Relaxed point defects in Ag3Sn (Pmmn)

Each is one defect in a periodic cell, named by the atoms that it adds and removes. Nearby atoms may have rearranged, and its site needn't be the most stable one. Unless it was free, the lattice is the bulk crystal's, which may come from another functional.

One interstitial Cl atom (Ag48ClSn16), relaxed in r2SCAN with the lattice free:
65
Lattice="-9.5062 -6.1565 0.0006 -19.0125 0 0.0012 9.5067 12.3129 -10.6517" pbc="T T T"
Sn -8.239 10.736 -9.76
Sn 5.885 10.737 -9.761
Sn -3.621 10.811 -9.76
Sn 1.268 10.812 -9.761
Ag -13.097 7.696 -9.729
Ag -8.27 7.696 -9.73
Ag -3.475 7.696 -9.692
Ag 1.122 7.696 -9.693
Ag -1.176 5.886 -8.963
Ag -1.176 9.506 -8.963
Ag -15.474 6.189 -8.872
Ag -10.684 6.25 -8.864
Ag -5.893 6.191 -8.872
Ag -10.684 9.142 -8.864
Ag -5.893 9.201 -8.872
Ag 3.539 9.202 -8.873
Ag -17.811 3.077 -7.145
Ag -13.061 3.123 -7.111
Ag -8.306 3.123 -7.113
Ag -3.556 3.077 -7.145
Ag -3.555 6.112 -7.112
Ag 1.2 6.112 -7.113
Ag -13.062 6.158 -7.145
Ag -8.305 6.158 -7.145
Sn -1.18 7.696 -6.966
Sn -20.19 1.539 -6.267
Sn -15.452 1.539 -6.312
Sn -5.915 1.539 -6.317
Ag -15.437 4.617 -6.317
Ag -5.931 4.618 -6.317
Ag -1.177 4.575 -6.257
Ag -10.683 4.66 -6.256
Sn -13.102 4.618 -4.473
Sn -8.266 4.62 -4.472
Sn -3.596 4.617 -4.474
Sn 1.241 4.615 -4.472
Ag -17.73 1.539 -4.439
Ag -13.405 1.539 -4.359
Cl -10.669 1.539 -4.398
Ag -7.95 1.539 -4.358
Ag -3.641 1.539 -4.439
Ag -20.191 0.186 -3.623
Ag -1.178 2.893 -3.624
Ag -15.517 -0.066 -3.46
Ag -5.849 -0.074 -3.459
Ag -15.517 3.145 -3.461
Ag -5.849 3.153 -3.459
Ag -20.194 -2.441 -3.209
Ag -10.688 -0.637 -3.21
Ag -22.608 -3.089 -1.777
Ag -17.773 -3.088 -1.778
Ag -12.996 -3.055 -1.804
Ag -8.372 -3.055 -1.806
Ag -17.878 -0.022 -1.805
Ag -13.102 0.012 -1.778
Ag -8.267 0.01 -1.779
Ag -3.49 -0.023 -1.805
Sn -24.993 -4.617 -0.913
Sn -20.19 -4.617 -0.894
Sn -15.388 -4.617 -0.916
Sn -10.684 -4.617 -0.859
Ag -15.437 -1.538 -0.898
Ag -5.931 -1.54 -0.899
Ag -20.19 -1.541 -0.732
Ag -10.683 -1.537 -0.733
